Relaxed structures: I-42d SiO2(100) on Fm-3m TmN(100)

2 cells of SiO2(100) on 6 of TmN(100), with [010] along [001]; the film is strained by −1.8% and −2.2% in the plane and −0.2% along its normal. The learned potential PET-MAD placed the film on the substrate, for up to three pairs of terminations. DFT then relaxed up to 6 Å on each side of the interface, with the rest of the substrate held and the rest of the film rigid, and the same atoms of each slab alone.

The interface (60 N, 64 O, 32 Si and 60 Tm atoms), relaxed in r2SCAN+rVV10:
216
Lattice="3.3775 3.3775 0 -10.1324 10.1324 0 0 0 56" pbc="T T F"
Tm 1.689 1.687 6.519
Tm -1.689 5.064 6.519
Tm 1.689 5.064 6.519
Tm -5.066 8.442 6.519
Tm -1.689 8.442 6.519
Tm -5.066 11.819 6.519
N -0.003 3.375 6.571
N 3.374 3.375 6.571
N -3.381 6.753 6.571
N -0.003 6.753 6.571
N -6.758 10.13 6.571
N -3.381 10.13 6.571
N 1.686 1.689 8.921
Tm -3.376 3.377 8.94
Tm 0.001 3.377 8.94
N -1.692 5.067 8.921
N 1.686 5.067 8.921
Tm -6.753 6.754 8.94
Tm -3.376 6.754 8.94
N -5.069 8.444 8.921
N -1.692 8.444 8.921
Tm -10.131 10.132 8.94
Tm -6.754 10.132 8.94
N -5.069 11.822 8.921
N 0 0 11.432
Tm -1.689 1.689 11.432
Tm 1.689 1.689 11.432
N -3.377 3.378 11.432
N 0 3.378 11.432
Tm -5.066 5.066 11.432
Tm -1.689 5.066 11.432
N -6.755 6.755 11.432
N -3.378 6.755 11.432
Tm -8.444 8.444 11.432
Tm -5.066 8.444 11.432
N -6.755 10.132 11.432
Tm 0 0 13.82
N -1.689 1.689 13.82
N 1.689 1.689 13.82
Tm -3.377 3.378 13.82
Tm 0 3.378 13.82
N -5.066 5.066 13.82
N -1.689 5.066 13.82
Tm -6.755 6.755 13.82
Tm -3.378 6.755 13.82
N -8.444 8.444 13.82
N -5.066 8.444 13.82
Tm -6.755 10.132 13.82
N 0 0 16.208
Tm -1.689 1.689 16.208
Tm 1.689 1.689 16.208
N -3.377 3.378 16.208
N 0 3.378 16.208
Tm -5.066 5.066 16.208
Tm -1.689 5.066 16.208
N -6.755 6.755 16.208
N -3.378 6.755 16.208
Tm -8.444 8.444 16.208
Tm -5.066 8.444 16.208
N -6.755 10.132 16.208
Tm 0 0 18.597
N -1.689 1.689 18.597
N 1.689 1.689 18.597
Tm -3.377 3.378 18.597
Tm 0 3.378 18.597
N -5.066 5.066 18.597
N -1.689 5.066 18.597
Tm -6.755 6.755 18.597
Tm -3.378 6.755 18.597
N -8.444 8.444 18.597
N -5.066 8.444 18.597
Tm -6.755 10.132 18.597
N 0 0 20.985
Tm -1.689 1.689 20.985
Tm 1.689 1.689 20.985
N -3.377 3.378 20.985
N 0 3.378 20.985
Tm -5.066 5.066 20.985
Tm -1.689 5.066 20.985
N -6.755 6.755 20.985
N -3.378 6.755 20.985
Tm -8.444 8.444 20.985
Tm -5.066 8.444 20.985
N -6.755 10.132 20.985
Tm 0 0 23.373
N -1.689 1.689 23.373
N 1.689 1.689 23.373
Tm -3.377 3.378 23.373
Tm 0 3.378 23.373
N -5.066 5.066 23.373
N -1.689 5.066 23.373
Tm -6.755 6.755 23.373
Tm -3.378 6.755 23.373
N -8.444 8.444 23.373
N -5.066 8.444 23.373
Tm -6.755 10.132 23.373
N 0.005 0.009 25.73
Tm 1.689 1.704 25.745
N 0.009 3.39 25.742
Tm -8.436 8.445 25.736
Tm -1.691 8.434 25.691
N -6.737 10.145 25.717
Tm -1.701 1.714 25.765
Tm -1.702 5.058 25.837
N -3.372 6.742 25.81
N -0.052 6.764 25.794
Tm -5.07 8.429 25.782
N -3.358 10.091 25.772
N -4.989 8.313 27.942
N -1.556 1.684 27.979
N -1.824 5.063 28.04
N -8.392 8.527 27.972
N -8.388 11.835 28.011
Tm -10.099 10.127 28.074
Tm -6.784 10.181 28.194
Tm -3.58 10.255 28.247
Tm 0.05 3.359 28.258
Tm -3.38 6.734 28.298
Tm 0.048 6.6 28.386
N -4.963 5.043 28.925
O 0.038 5.096 30.007
O -5.566 9.819 29.979
O -5.979 7.109 30.422
O 0.178 2.59 30.549
Si -2.148 8.866 30.477
O -3.591 8.07 30.676
Si -5.19 8.528 30.818
Si -0.125 1.016 30.981
Si 0.322 4.103 31.201
O 1.827 4.274 31.792
O -4.632 5.423 31.839
O -9.172 10.687 32.117
O -0.78 4.088 32.375
O -5.527 8.834 32.374
O -5.931 11.501 32.76
O -0.431 6.621 32.864
Si -4.04 4.795 33.215
Si -9.032 9.614 33.331
Si -1.034 5.254 33.448
Si -6.015 10.005 33.371
O -2.625 5.44 33.666
O -7.52 9.717 33.88
O -1.639 8.286 34.507
O -6.661 13.289 34.572
O -0.156 4.904 34.746
O -5.048 9.941 34.663
O 0.034 2.288 35.212
O -5.036 7.354 35.226
Si -0.172 0.796 35.807
Si 0.236 3.767 35.806
Si -5.238 5.863 35.807
Si -4.831 8.834 35.806
O 1.72 3.971 36.393
O -3.346 9.037 36.393
O -0.799 3.987 37.025
O -4.204 5.643 37.025
O -5.865 9.053 37.025
O -9.271 10.709 37.025
O -0.812 6.504 37.66
O -5.878 11.57 37.66
Si -3.986 4.612 38.245
Si -1.016 5.018 38.245
Si -9.053 9.678 38.245
Si -6.083 10.084 38.245
O -2.502 4.816 38.832
O -7.568 9.882 38.832
O 0.018 4.799 39.464
O -1.643 8.209 39.464
O -5.049 9.865 39.464
O -6.709 13.275 39.464
O 0.033 2.282 40.099
O -5.033 7.348 40.099
Si -0.172 0.796 40.684
Si 0.236 3.767 40.684
Si -5.238 5.863 40.684
Si -4.831 8.834 40.684
O 1.72 3.971 41.271
O -3.346 9.037 41.271
O -0.799 3.987 41.902
O -4.204 5.643 41.903
O -5.865 9.053 41.902
O -9.271 10.709 41.903
O -0.812 6.504 42.538
O -5.878 11.57 42.538
Si -3.986 4.612 43.123
Si -1.016 5.018 43.123
Si -9.053 9.678 43.123
Si -6.083 10.084 43.123
O -2.502 4.816 43.71
O -7.568 9.882 43.71
O 0.065 4.745 44.296
O -1.683 8.246 44.31
O -5.001 9.811 44.296
O -6.749 13.312 44.31
O 0.187 2.259 45.227
O -4.879 7.325 45.227
Si -0.134 0.741 45.618
Si 0.213 3.824 45.621
Si -5.2 5.807 45.618
Si -4.854 8.89 45.621
O 1.725 4.057 46.207
O -3.341 9.123 46.207
O -1.116 4.134 46.523
O -6.182 9.2 46.523
O -3.992 5.234 46.66
O -9.058 10.3 46.66
Si -2.3 4.968 47.259
Si -7.367 10.034 47.259
O -1.753 6.429 47.495
O -6.819 11.495 47.495
Si -1.184 7.743 48.282
Si -6.25 12.809 48.282
O -2.929 4.124 48.472
O -7.995 9.19 48.472
O 2.974 3.527 49.144
O -2.092 8.593 49.144

The strained slab of I-42d SiO2(100) alone (64 O and 32 Si atoms), relaxed in r2SCAN+rVV10:
96
Lattice="3.3775 3.3775 0 -10.1324 10.1324 0 0 0 33.6" pbc="T T F"
O -4.687 10.001 7.162
O -0.58 5.338 7.325
O 0.553 2.738 7.654
Si 0.395 4.358 7.933
O -5.109 7.348 7.948
Si -4.841 8.984 8.273
O 1.764 4.823 8.673
Si -5.375 6.069 8.771
Si -0.179 2.066 8.924
O -3.344 8.751 9.129
O -4.156 5.395 9.534
O -0.407 3.623 9.648
O -5.837 9.195 9.579
O 0.707 0.994 9.721
O -1.132 6.228 10.186
O -5.668 11.784 10.16
Si -4.046 4.293 10.74
Si -1.038 4.712 10.723
Si -9.001 9.914 10.727
Si -6.003 10.295 10.73
O -2.494 4.213 11.177
O -7.529 10.259 11.279
O -0.028 4.79 11.977
O -1.566 8.163 11.991
O -5.046 9.917 12.001
O -6.67 13.287 11.97
O 0.042 2.285 12.59
O -5.005 7.343 12.582
Si -0.15 0.796 13.182
Si 0.257 3.767 13.182
Si -5.216 5.862 13.182
Si -4.809 8.833 13.182
O 1.742 3.971 13.769
O -3.324 9.037 13.769
O -0.777 3.986 14.4
O -4.183 5.643 14.4
O -5.843 9.052 14.4
O -9.249 10.709 14.4
O -0.79 6.503 15.035
O -5.856 11.569 15.035
Si -3.965 4.611 15.621
Si -0.995 5.018 15.621
Si -9.031 9.677 15.621
Si -6.061 10.084 15.621
O -2.48 4.815 16.207
O -7.546 9.881 16.207
O 0.039 4.798 16.839
O -1.621 8.208 16.839
O -5.027 9.864 16.839
O -6.687 13.274 16.839
O 0.055 2.281 17.474
O -5.012 7.347 17.474
Si -0.15 0.796 18.059
Si 0.257 3.767 18.059
Si -5.216 5.862 18.059
Si -4.809 8.833 18.059
O 1.742 3.971 18.646
O -3.324 9.037 18.646
O -0.777 3.986 19.278
O -4.183 5.643 19.278
O -5.843 9.052 19.278
O -9.249 10.709 19.278
O -0.79 6.503 19.913
O -5.856 11.569 19.913
Si -3.965 4.611 20.498
Si -0.995 5.018 20.498
Si -9.031 9.677 20.498
Si -6.061 10.084 20.498
O -2.48 4.815 21.085
O -7.546 9.881 21.085
O 0.087 4.744 21.671
O -1.661 8.245 21.685
O -4.979 9.81 21.671
O -6.727 13.312 21.685
O 0.209 2.259 22.602
O -4.858 7.325 22.602
Si -0.112 0.74 22.994
Si 0.235 3.823 22.996
Si -5.178 5.806 22.994
Si -4.832 8.889 22.996
O 1.747 4.057 23.582
O -3.319 9.123 23.582
O -1.094 4.134 23.899
O -6.16 9.2 23.899
O -3.97 5.233 24.035
O -9.037 10.299 24.035
Si -2.279 4.968 24.634
Si -7.345 10.034 24.634
O -1.731 6.428 24.87
O -6.797 11.494 24.87
Si -1.162 7.742 25.657
Si -6.229 12.808 25.657
O -2.907 4.123 25.847
O -7.973 9.189 25.847
O 2.995 3.526 26.519
O -2.071 8.592 26.519
